Relaxed structures: C2/m Al2O3(100) on Pnnm FeSe2(101)

2 cells of Al2O3(100) on 1 of FeSe2(101), with [001] along [010]; the film is strained by +2.6% and +2.4% in the plane and −2.4% along its normal. The learned potential PET-MAD placed the film on the substrate, for up to three pairs of terminations. DFT then relaxed up to 6 Å on each side of the interface, with the rest of the substrate held and the rest of the film rigid, and the same atoms of each slab alone.

The interface (32 Al, 16 Fe, 48 O and 32 Se atoms), relaxed in r2SCAN+rVV10:
128
Lattice="5.745 0 0 0 5.9593 0 0 0 57.6" pbc="T T F"
Se 2.106 2.134 6.675
Se 0.755 5.115 6.673
Fe 2.791 0.012 7.398
Fe 0.078 2.991 7.397
Se 4.98 0.79 7.773
Se 3.631 3.77 7.771
Se 2.111 0.094 9.523
Se 0.758 3.074 9.522
Fe 0.002 0.926 10.084
Fe 2.87 3.907 10.083
Se 3.629 1.742 10.697
Se 4.986 4.72 10.697
Se 0.75 0.949 12.331
Se 2.122 3.929 12.331
Fe 2.873 1.764 12.942
Fe 0 4.744 12.942
Se 4.995 2.579 13.552
Se 3.623 5.559 13.552
Se 2.122 1.788 15.19
Se 0.75 4.768 15.19
Fe 0 2.603 15.8
Fe 2.873 5.583 15.8
Se 4.995 0.439 16.411
Se 3.623 3.418 16.411
Se 0.75 2.627 18.049
Se 2.122 5.607 18.049
Fe 0 0.463 18.66
Fe 2.873 3.442 18.66
Se 3.623 1.278 19.27
Se 4.995 4.257 19.27
Se 0.75 0.487 20.909
Se 2.122 3.466 20.909
Fe 2.873 1.302 21.519
Fe 0 4.281 21.519
Se 4.995 2.117 22.129
Se 3.623 5.096 22.129
Se 2.113 1.321 23.767
Se 0.757 4.299 23.767
Fe 5.738 2.127 24.37
Fe 2.875 5.109 24.371
Se 4.98 0 24.947
Se 3.634 2.98 24.953
Se 0.757 2.233 26.686
Se 2.1 5.215 26.684
Fe 5.669 0.035 27.072
Fe 2.932 3.02 27.08
Se 3.633 0.926 27.771
Se 4.978 3.912 27.752
O 1.99 2.303 30.429
O 1.988 5.249 30.441
O 4.474 2.286 30.521
O 4.472 5.253 30.526
Al 3.233 0.789 30.648
Al 3.231 3.772 30.719
Al 0.375 2.285 31.25
Al 0.374 5.256 31.258
O 0.401 0.792 32.216
O 0.397 3.768 32.228
O 3.195 0.79 32.482
O 3.197 3.768 32.518
Al 3.244 2.27 33.432
Al 3.244 5.268 33.43
Al 0.284 0.789 34.085
Al 0.279 3.767 34.088
O 4.85 2.275 34.155
O 4.851 5.262 34.152
O 1.651 2.272 34.27
O 1.651 5.259 34.269
O 0.444 0.791 35.998
O 0.444 3.771 35.998
O 3.013 0.78 36.12
O 3.013 3.76 36.12
Al 1.827 2.27 36.161
Al 1.827 5.25 36.161
Al 4.613 0.778 36.881
Al 4.613 3.758 36.881
O 4.671 2.269 37.826
O 4.671 5.248 37.826
O 1.704 2.279 38.004
O 1.704 5.259 38.004
Al 1.76 0.79 38.948
Al 1.76 3.769 38.948
O 3.362 0.786 39.707
Al 4.547 2.275 39.669
O 3.362 3.766 39.707
Al 4.547 5.255 39.669
O 0.185 0.78 39.832
O 0.185 3.76 39.832
O 4.73 2.281 41.562
O 4.73 5.261 41.562
Al 0.368 0.78 41.725
O 1.554 2.27 41.684
Al 0.368 3.76 41.725
O 1.554 5.25 41.684
Al 3.154 2.268 42.445
Al 3.154 5.248 42.445
O 3.212 0.779 43.39
O 3.212 3.759 43.39
O 0.245 0.789 43.568
O 0.245 3.769 43.568
Al 0.301 2.28 44.513
Al 0.301 5.259 44.513
Al 3.088 0.785 45.233
Al 3.088 3.765 45.233
O 1.903 2.276 45.271
O 1.903 5.255 45.271
O 4.471 2.27 45.396
O 4.471 5.25 45.396
O 3.261 0.782 47.12
O 3.261 3.761 47.12
O 0.059 0.779 47.222
O 0.059 3.758 47.222
Al 4.631 2.269 47.313
Al 4.631 5.248 47.313
Al 1.665 0.78 47.947
Al 1.665 3.76 47.947
O 1.704 2.27 48.875
O 1.704 5.25 48.875
O 4.526 2.27 49.181
O 4.526 5.249 49.181
Al 4.541 0.78 50.157
Al 4.541 3.76 50.157
Al 1.678 2.272 50.683
Al 1.678 5.252 50.683
O 0.442 0.781 50.912
O 2.905 0.781 50.935
O 0.442 3.76 50.912
O 2.905 3.761 50.935

The strained slab of C2/m Al2O3(100) alone (32 Al and 48 O atoms), relaxed in r2SCAN+rVV10:
80
Lattice="5.745 0 0 0 5.9593 0 0 0 33.6" pbc="T T F"
O 1.995 2.253 6.564
O 4.463 2.253 6.589
O 1.995 5.232 6.564
O 4.463 5.232 6.589
Al 3.224 0.763 6.812
Al 3.224 3.743 6.812
Al 0.362 2.253 7.343
Al 0.362 5.233 7.343
O 0.38 0.763 8.32
O 0.379 3.743 8.32
O 3.201 0.763 8.62
O 3.201 3.743 8.62
Al 3.24 2.253 9.549
Al 3.24 5.233 9.549
Al 0.273 0.763 10.188
Al 0.273 3.743 10.188
O 4.846 2.253 10.268
O 4.846 5.233 10.268
O 1.642 2.251 10.373
O 1.641 5.231 10.373
O 0.435 0.766 12.102
O 0.435 3.746 12.102
O 3.004 0.755 12.224
O 3.004 3.735 12.224
Al 1.818 2.245 12.265
Al 1.818 5.225 12.265
Al 4.604 0.754 12.985
Al 4.604 3.733 12.985
O 4.663 2.244 13.93
O 4.663 5.223 13.93
O 1.696 2.254 14.108
O 1.696 5.234 14.108
Al 1.751 0.765 15.053
Al 1.751 3.745 15.053
O 3.353 0.761 15.811
Al 4.538 2.25 15.773
O 3.353 3.741 15.811
Al 4.538 5.23 15.773
O 0.176 0.755 15.936
O 0.176 3.735 15.936
O 4.721 2.256 17.666
O 4.721 5.236 17.666
Al 0.359 0.755 17.829
O 1.545 2.245 17.788
Al 0.359 3.735 17.829
O 1.545 5.225 17.788
Al 3.145 2.244 18.549
Al 3.145 5.223 18.549
O 3.203 0.754 19.494
O 3.203 3.734 19.494
O 0.236 0.764 19.672
O 0.236 3.744 19.672
Al 0.292 2.255 20.616
Al 0.292 5.234 20.616
Al 3.079 0.761 21.337
Al 3.079 3.74 21.337
O 1.894 2.251 21.375
O 1.894 5.231 21.375
O 4.462 2.245 21.5
O 4.462 5.225 21.5
O 3.252 0.757 23.224
O 3.252 3.737 23.224
O 0.05 0.754 23.326
O 0.05 3.733 23.326
Al 4.623 2.244 23.417
Al 4.623 5.224 23.417
Al 1.656 0.755 24.051
Al 1.656 3.735 24.051
O 1.695 2.245 24.979
O 1.695 5.225 24.979
O 4.517 2.245 25.285
O 4.517 5.225 25.285
Al 4.532 0.755 26.261
Al 4.532 3.735 26.261
Al 1.669 2.248 26.787
Al 1.669 5.227 26.787
O 0.433 0.756 27.016
O 2.896 0.757 27.039
O 0.433 3.736 27.016
O 2.896 3.736 27.039
